Relaxed crystal structures

NaFe11O17 (R3m), relaxed in r2SCAN+U:
{"group": "R3m", "cell": {"a": 5.945, "c": 35.599}, "sites": [["Na", "3a", 0, 0, 0.179], ["Fe", "3a", 0, 0, -0.0022], ["Fe", "3a", 0, 0, 0.3482], ["Fe", "3a", 0, 0, 0.6477], ["Fe", "9b", 0.8316, 0.1684, 0.0686], ["Fe", "9b", 0.1678, 0.8322, 0.9272], ["Fe", "3a", 0, 0, 0.4473], ["Fe", "3a", 0, 0, 0.5475], ["O", "9b", 0.1572, 0.8428, 0.0309], ["O", "9b", 0.8415, 0.1585, 0.9636], ["O", "3a", 0, 0, 0.2945], ["O", "3a", 0, 0, 0.7006], ["O", "3a", 0, 0, 0.0946], ["O", "3a", 0, 0, 0.9021], ["O", "9b", 0.1604, 0.8396, 0.2321], ["O", "9b", 0.8347, 0.1653, 0.7608], ["O", "3a", 0, 0, 0.4976]]}

NaFe2O3 (C2), relaxed in r2SCAN+U:
{"group": "C2", "cell": {"a": 16.481, "b": 3.044, "c": 5.332, "beta": 108.49}, "sites": [["Na", "4c", 0.2472, 0, 0.2422], ["Fe", "4c", 0.0828, 0.4862, 0.9199], ["Fe", "4c", 0.086, 0.0005, 0.4278], ["O", "2a", 0, 0.9493, 0], ["O", "2b", 0, 0.4647, 0.5], ["O", "4c", 0.1478, 0.4984, 0.3343], ["O", "4c", 0.1501, 0.0084, 0.8053]]}

NaFe11O16 (Cm), relaxed in r2SCAN+U:
{"group": "Cm", "cell": {"a": 10.41, "b": 6.025, "c": 10.404, "beta": 109.56}, "sites": [["Na", "2a", 0.1875, 0, 0.5625], ["Fe", "2a", 0.0052, 0, 0.0089], ["Fe", "2a", 0.6892, 0, 0.0727], ["Fe", "2a", 0.3168, 0, 0.9401], ["Fe", "2a", 0.8192, 0, 0.446], ["Fe", "2a", 0.2555, 0, 0.2546], ["Fe", "4b", 0.0038, 0.2462, 0.2538], ["Fe", "2a", 0.7529, 0, 0.7587], ["Fe", "4b", 1.0063, 0.2525, 0.7586], ["Fe", "2a", 0.5048, 0, 0.514], ["O", "2a", 0.6285, 0, 0.8785], ["O", "2a", 0.8815, 0, 0.139], ["O", "4b", 0.6162, 0.2494, 0.1291], ["O", "2a", 0.3833, 0, 0.1389], ["O", "2a", 0.1232, 0, 0.8741], ["O", "4b", 0.3804, 0.2591, 0.8747], ["O", "2a", 0.8835, 0, 0.6432], ["O", "2a", 0.6207, 0, 0.3774], ["O", "4b", 0.8929, 0.2551, 0.3846], ["O", "2a", 0.1171, 0, 0.3442], ["O", "2a", 0.4057, 0, 0.6455], ["O", "4b", 0.1231, 0.2851, 0.6461]]}

Na2FeO4 (Cmcm), relaxed in r2SCANh:
{"group": "Cmcm", "cell": {"a": 5.753, "b": 9.109, "c": 7.098}, "sites": [["Na", "4a", 0, 0, 0], ["Na", "4c", 0, 0.6852, 0.25], ["Fe", "4c", 0, 0.3535, 0.25], ["O", "8g", 0.2311, 0.4587, 0.25], ["O", "8f", 0, 0.2504, 0.0648]]}

NaFeO2 (R-3m), relaxed in r2SCANh:
{"group": "R-3m", "cell": {"a": 3.012, "c": 16.008}, "sites": [["Na", "3a", 0, 0, 0], ["Fe", "3b", 0, 0, 0.5], ["O", "6c", 0, 0, 0.2343]]}

NaFe11O16 (P2/m), relaxed in r2SCAN+U:
{"group": "P2/m", "cell": {"a": 6.007, "b": 5.93, "c": 8.437, "beta": 90.27}, "sites": [["Na", "1a", 0, 0, 0], ["Fe", "2n", 0.2576, 0.5, 0.121], ["Fe", "2m", 0.2514, 0, 0.3776], ["Fe", "1d", 0.5, 0, 0], ["Fe", "1f", 0, 0.5, 0.5], ["Fe", "1h", 0.5, 0.5, 0.5], ["Fe", "4o", 0.7552, 0.2497, 0.2479], ["O", "4o", 0.2728, 0.2483, 0.9872], ["O", "4o", 0.2593, 0.2613, 0.5079], ["O", "2m", 0.981, 0, 0.2679], ["O", "2m", 0.5072, 0, 0.2427], ["O", "2n", 0.992, 0.5, 0.2444], ["O", "2n", 0.5103, 0.5, 0.2623]]}

NaFe11O16 (P1), relaxed in r2SCAN+U:
{"group": "P1", "cell": {"a": 5.98, "b": 6.018, "c": 8.417, "alpha": 90.13, "beta": 90.46, "gamma": 90.08}, "sites": [["Na", "1a", 0, 0, 0], ["Fe", "1a", 0.0041, 0.2506, 0.3814], ["Fe", "1a", 0.0104, 0.7495, 0.6245], ["Fe", "1a", 0.253, 0.2427, 0.7562], ["Fe", "1a", 0.2581, 0.755, 0.2494], ["Fe", "1a", 0.4983, 0.7411, 0.8836], ["Fe", "1a", 0.5035, 0.258, 0.1252], ["Fe", "1a", 0.5059, 0.4988, 0.5085], ["Fe", "1a", 0.507, 0.0001, 0.508], ["Fe", "1a", 0.7557, 0.2429, 0.7561], ["Fe", "1a", 0.7589, 0.7545, 0.2545], ["Fe", "1a", 0.9984, 0.4988, 0.9988], ["O", "1a", 0.0011, 0.9759, 0.2703], ["O", "1a", 0.0022, 0.5149, 0.2474], ["O", "1a", 0.0133, 0.4983, 0.7615], ["O", "1a", 0.0135, 0.0189, 0.7314], ["O", "1a", 0.25, 0.273, 0.9922], ["O", "1a", 0.2497, 0.7289, 0.0186], ["O", "1a", 0.2634, 0.266, 0.5117], ["O", "1a", 0.2734, 0.7399, 0.4934], ["O", "1a", 0.49, 0.0059, 0.76], ["O", "1a", 0.4969, 0.4918, 0.7435], ["O", "1a", 0.5004, 0.5191, 0.2649], ["O", "1a", 0.5017, 0.9871, 0.2511], ["O", "1a", 0.7399, 0.26, 0.5045], ["O", "1a", 0.7468, 0.7355, 0.4944], ["O", "1a", 0.7539, 0.2742, 0.9983], ["O", "1a", 0.7564, 0.7267, 0.0169]]}
